Relaxed surfaces of SrSi8 (P-3m1)

Miller indices refer to the conventional cell with roughly a = 3.9 Å, c = 14.7 Å. A slab's termination, or an adsorbate's site, needn't be the most stable one. Unless it was free, the lattice is the bulk crystal's, which may come from another functional.

A (0001) slab (16 Si and 2 Sr atoms), relaxed in r2SCAN:
18
Lattice="3.8786 0 0 0 6.7179 0 0 0 30.2102" pbc="T T F"
Sr 0 6.636 8.081
Si 0 2.279 9.89
Si 1.939 5.588 10.088
Si 1.939 1.175 10.792
Si 0 4.446 10.806
Si 1.939 1.12 13.148
Si 0 4.475 13.169
Si 0 0.003 13.914
Si 1.939 3.354 13.934
Si 0 0.005 16.276
Si 1.939 3.356 16.296
Si 1.939 5.602 17.042
Si 0 2.239 17.062
Si 0 2.184 19.418
Si 1.939 5.631 19.404
Si 0 4.488 20.123
Si 1.939 1.08 20.32
Sr 1.939 3.441 22.13

A (0001) slab (8 Si and 1 Sr atoms), relaxed in r2SCAN with the first 3 atoms held:
9
Lattice="3.8786 0 0 -1.9393 3.3589 0 0 0 27.9456" pbc="T T F"
Si 1.939 1.12 13.155
Si 0 0 13.924
Si 0 0 16.286
Sr 0 0 7.734
Si 0 2.239 9.961
Si 1.939 1.12 10.787
Si 0 2.239 17.047
Si 0 2.239 19.429
Si 1.939 1.12 20.033

A (01-12) slab (32 Si and 4 Sr atoms), relaxed in r2SCAN with the first 18 atoms held:
36
Lattice="3.8786 0 0 0 16.2626 0 0 0 26.0971" pbc="T T F"
Si 0 12.517 10.759
Si 1.939 9.207 11.031
Si 0 5.893 11.305
Si 1.939 13.738 11.435
Sr 0 0 11.519
Si 1.939 2.525 11.603
Si 0 10.369 11.733
Si 1.939 7.056 12.007
Si 0 3.745 12.279
Si 1.939 13.905 13.818
Si 0 10.594 14.09
Si 1.939 7.281 14.364
Si 0 15.125 14.494
Sr 1.939 1.388 14.578
Si 0 3.912 14.662
Si 1.939 11.757 14.792
Si 0 8.443 15.066
Si 1.939 5.133 15.338
Si 0 6.798 7.748
Si 0 0.217 8.146
Si 1.939 7.943 8.249
Sr 1.939 14.022 8.288
Si 1.939 1.399 8.449
Si 0 11.528 8.484
Si 1.939 10.184 8.786
Si 0 4.911 9.177
Si 1.939 3.544 9.366
Si 0 14.106 16.731
Si 1.939 12.739 16.92
Si 0 7.466 17.311
Si 1.939 6.122 17.613
Si 0 16.251 17.648
Sr 0 3.628 17.809
Si 0 9.707 17.848
Si 1.939 1.17 17.951
Si 1.939 10.852 18.349

A (01-11) slab (32 Si and 4 Sr atoms), relaxed in r2SCAN:
36
Lattice="3.8786 0 0 -1.9393 15.1863 0 0 0 28.225" pbc="T T F"
Si 0 7.065 8.002
Si 1.939 8.382 8.221
Si 1.939 10.668 8.534
Si 0 12.057 8.6
Sr 1.939 14.854 8.964
Si 1.939 2.256 9.613
Si 0 5.834 10.103
Si 0 3.365 10.497
Si 1.939 9.113 10.635
Si 0 12.326 11.009
Si 1.939 6.742 11.131
Si 0 10.056 11.587
Si 1.939 13.431 11.851
Sr 1.939 0.735 12.424
Si 0 3.206 12.986
Si 1.939 6.533 13.468
Si 0 9.859 13.893
Si 1.939 4.213 13.961
Si 0 7.556 14.332
Si 1.94 13.202 14.264
Si 1.94 10.882 14.757
Si 0 14.209 15.239
Sr 0 1.494 15.801
Si 1.939 3.984 16.374
Si 0 7.359 16.638
Si 1.94 10.673 17.094
Si 0 5.089 17.216
Si 1.939 8.302 17.59
Si 0 14.05 17.728
Si 0 11.581 18.122
Si 1.939 15.16 18.612
Sr 1.939 2.561 19.261
Si 0 5.358 19.625
Si 1.939 6.748 19.691
Si 1.939 9.033 20.004
Si 0 10.351 20.223
